Relaxed surfaces of MgZnLi2P2 (I-42d)

Miller indices refer to the conventional cell with roughly a = 5.9 Å, c = 11.6 Å. A slab's termination, or an adsorbate's site, needn't be the most stable one. Unless it was free, the lattice is the bulk crystal's, which may come from another functional.

A (112) slab (16 Li, 8 Mg, 16 P and 8 Zn atoms), relaxed in r2SCAN with the first 24 atoms held:
48
Lattice="7.1626 0 0 0 8.2834 0 0 0 26.1667" pbc="T T F"
Li 4.729 4.142 10.539
Li 1.147 6.213 10.539
Li 4.785 0 10.579
Li 1.203 2.071 10.579
P 2.341 0.046 11.441
P 5.922 2.025 11.441
P 2.394 4.096 11.366
P 5.975 6.258 11.366
Zn 7.141 0 12.248
Zn 3.559 2.071 12.248
Mg 7.141 4.142 12.248
Mg 3.559 6.213 12.248
Li 2.334 0 13.918
Li 5.915 2.071 13.918
Li 2.39 4.142 13.958
Li 5.971 6.213 13.958
P 3.58 2.117 14.746
P 7.161 8.238 14.746
P 7.109 4.187 14.82
P 3.527 6.167 14.82
Mg 4.746 0 15.628
Mg 1.164 2.071 15.628
Zn 4.746 4.142 15.628
Zn 1.164 6.213 15.628
Li 3.558 2.118 7.129
Li 7.139 8.236 7.129
Li 7.151 4.173 7.18
Li 3.57 6.181 7.18
P 1.209 2.121 7.999
P 4.79 8.233 7.999
P 4.731 4.181 8.052
P 1.149 6.173 8.052
Zn 2.366 4.146 8.736
Zn 5.948 6.209 8.736
Mg 2.38 0.009 8.796
Mg 5.961 2.062 8.796
Li 3.582 2.134 17.242
Li 7.115 4.212 17.24
Li 3.533 6.142 17.24
Li 0.001 8.22 17.242
P 4.714 0.041 18.326
P 1.133 2.03 18.326
P 4.791 4.098 18.298
P 1.21 6.257 18.298
Zn 2.364 0.026 18.576
Zn 5.945 2.045 18.576
Mg 2.367 4.125 18.969
Mg 5.948 6.229 18.969

A (110) slab (12 Li, 6 Mg, 12 P and 6 Zn atoms), relaxed in r2SCAN:
36
Lattice="7.1626 0 0 -2.3728 6.7582 0 0 0 24.7657" pbc="T T F"
Li 1.173 1.794 7.043
Li 3.639 5.003 7.036
P -1.191 5.847 7.127
P 3.609 2.578 7.251
Mg 3.395 0.114 7.45
Zn 5.706 3.587 7.689
P 0.063 2.538 9.204
Zn 2.456 3.34 9.242
Mg -2.312 6.713 9.217
Li 4.779 1.654 9.321
Li 0.104 5.023 9.319
P 2.424 5.845 9.275
Li 1.244 1.649 11.342
P 3.582 2.477 11.322
Mg -1.167 3.359 11.349
Li 3.588 5.074 11.33
P -1.131 5.933 11.405
Zn 1.23 6.744 11.353
Li 4.825 1.649 13.424
P 0 2.477 13.443
Mg 2.415 3.359 13.417
Li 0.007 5.074 13.435
P 2.45 5.933 13.36
Zn -2.351 6.744 13.413
Li 1.198 1.654 15.445
Li 3.686 5.023 15.446
Zn -1.125 3.34 15.524
P -1.157 5.845 15.491
Mg 1.269 6.713 15.549
P 3.644 2.538 15.561
Zn 2.124 3.587 17.076
Mg 6.977 0.114 17.315
P 0.028 2.578 17.515
P 2.39 5.847 17.639
Li 4.755 1.794 17.723
Li 0.058 5.003 17.73

A (111) slab (24 Li, 12 Mg, 24 P and 12 Zn atoms), relaxed in r2SCAN with the first 28 atoms held:
72
Lattice="8.2834 0 0 -4.1417 12.3996 0 0 0 26.043" pbc="T T F"
Zn 2.071 0.679 11.075
Mg 6.213 0.679 11.075
Li 4.142 6.846 11.064
Li 0 6.911 11.087
P 2.025 8.271 11.52
P -2.025 8.241 11.606
Li 2.071 3.401 12.04
Li 6.213 3.465 12.063
Zn 0 9.633 12.051
Mg 4.142 9.633 12.051
P 4.187 4.825 12.496
P -0.046 4.795 12.582
Li 0 0.02 13.039
Mg 2.071 6.187 13.027
Zn 6.213 6.187 13.027
Li 0 12.354 13.016
P 2.025 1.38 13.472
P 6.258 1.349 13.558
Zn 0 2.741 14.003
Mg 4.142 2.741 14.003
Li -2.071 8.909 13.992
Li 2.071 8.974 14.015
P 0.046 10.333 14.448
P 4.096 10.303 14.534
Li 0 5.463 14.968
Li 4.142 5.528 14.991
Mg -2.071 11.695 14.979
Zn 2.071 11.695 14.979
Li 0.081 8.067 7.066
Li 4.104 8.109 7.06
P -2.128 9.591 7.614
P 2.125 9.521 7.699
Li 6.163 4.76 8.127
Li 2.101 4.791 8.171
Mg -0.007 10.641 8.28
Zn 4.153 10.426 8.438
P 0.046 6.155 8.611
P 4.1 6.124 8.676
Li 0.034 1.401 9.057
Mg -2.061 7.51 9.076
Zn 2.067 7.482 9.065
Li 4.112 1.499 9.209
P 6.17 2.735 9.615
P 2.096 2.691 9.685
Zn 4.139 4.102 10.018
Mg -0.011 4.102 10.057
Li -2.065 10.338 10.115
Li 2.06 10.258 10.102
P 4.184 11.714 10.548
P -0.046 11.688 10.635
P 2.117 6.836 15.637
P -2.127 6.888 15.585
Li 2.02 2.023 15.888
Li 6.276 1.969 15.884
Mg -0.006 8.267 16.061
Zn 4.151 8.298 16.064
P 0.055 3.443 16.509
Zn 2.087 4.659 16.499
P 4.085 3.395 16.592
Mg 6.203 4.71 16.755
Li 4.087 10.949 16.88
Li 0.042 10.979 16.919
P 6.169 0.059 17.477
Zn 4.115 1.22 17.47
P -2.031 12.398 17.544
Mg 0.019 1.323 17.82
Li 2.124 7.55 18.071
Li -2.105 7.638 18.118
P 4.176 9.001 18.425
Zn -2.05 10.189 18.429
P -0.041 8.971 18.518
Mg 2.049 10.285 18.764

A (102) slab (20 Li, 10 Mg, 20 P and 10 Zn atoms), relaxed in r2SCAN:
60
Lattice="5.8573 0 0 0 16.5477 0 0 0 22.6852" pbc="T T F"
Li 2.951 4.179 6.907
Li 2.922 8.258 7.02
Li 2.961 0 7.102
P 4.431 2.152 7.124
P 4.488 6.201 7.176
P 4.384 10.253 7.235
Li 2.976 12.351 7.163
P 4.321 14.471 7.167
Mg 5.643 0.013 7.421
Mg 5.654 12.393 7.423
Zn 5.506 4.151 7.703
Zn 5.516 8.24 7.705
Mg 3.008 2.092 9.215
Mg 3.001 6.192 9.237
P 1.514 8.306 9.231
Zn 3.015 10.323 9.236
P 1.573 12.402 9.213
Zn 3.028 14.472 9.214
P 1.526 16.502 9.248
Li 0.07 2.074 9.336
P 1.446 4.136 9.298
Li 0.071 6.178 9.327
Li 0.063 10.32 9.28
Li 0.058 14.499 9.296
P 4.477 2.059 11.343
P 4.357 10.333 11.343
Mg 0.032 12.401 11.318
Li 2.965 12.382 11.293
P 4.421 14.517 11.282
Zn 0.009 16.542 11.31
Li 2.952 16.516 11.286
Zn 0.009 4.123 11.375
Li 2.952 4.149 11.399
P 4.421 6.148 11.403
Mg 0.032 8.264 11.367
Li 2.965 8.283 11.392
Li 0.07 2.044 13.349
P 1.526 4.164 13.438
Li 0.058 6.167 13.389
Li 0.063 10.346 13.406
Zn 3.015 10.343 13.449
Li 0.071 14.488 13.358
Mg 3.001 14.474 13.448
P 1.446 16.53 13.387
Mg 3.008 2.026 13.471
Zn 3.028 6.194 13.471
P 1.573 8.264 13.472
P 1.514 12.36 13.454
Zn 5.516 12.426 14.98
Zn 5.506 16.515 14.982
Mg 5.643 4.105 15.264
Mg 5.654 8.272 15.262
P 4.384 10.413 15.45
P 4.321 6.195 15.518
Li 2.976 8.314 15.522
P 4.488 14.464 15.509
P 4.431 1.966 15.561
Li 2.961 4.118 15.583
Li 2.922 12.407 15.665
Li 2.951 16.487 15.778
